Relaxed structures: Fm-3m Al(100) on Fm-3m TiC(100)

5 cells of Al(100) on 4 of TiC(100), with [031] along [011]; the film is strained by −2.7% and −2.7% in the plane and +3.2% along its normal. The learned potential PET-MAD placed the film on the substrate, for up to three pairs of terminations. DFT then relaxed up to 6 Å on each side of the interface, with the rest of the substrate held and the rest of the film rigid, and the same atoms of each slab alone.

The strained slab of Fm-3m Al(100) alone (Al30), relaxed in r2SCAN+rVV10:
30
Lattice="6.1178 0 0 0 6.1178 0 0 0 24" pbc="T T F"
Al 1.226 0.611 6.878
Al 3.674 1.834 6.878
Al 0.003 3.058 6.877
Al 2.45 4.282 6.878
Al 4.897 5.505 6.878
Al 5.509 1.223 8.945
Al 1.839 2.446 8.945
Al 4.286 3.67 8.945
Al 0.615 4.893 8.945
Al 3.062 6.117 8.945
Al 1.227 0.611 10.982
Al 3.674 1.835 10.982
Al 0.004 3.058 10.982
Al 2.451 4.282 10.982
Al 4.898 5.505 10.982
Al 3.063 0 13.026
Al 5.51 1.223 13.026
Al 1.84 2.447 13.026
Al 4.287 3.67 13.026
Al 0.616 4.894 13.026
Al 1.225 0.61 15.089
Al 3.672 1.833 15.089
Al 0.001 3.057 15.089
Al 2.448 4.28 15.089
Al 4.896 5.504 15.089
Al 5.508 1.221 17.159
Al 1.837 2.444 17.159
Al 4.285 3.668 17.159
Al 0.614 4.891 17.159
Al 3.061 6.115 17.159
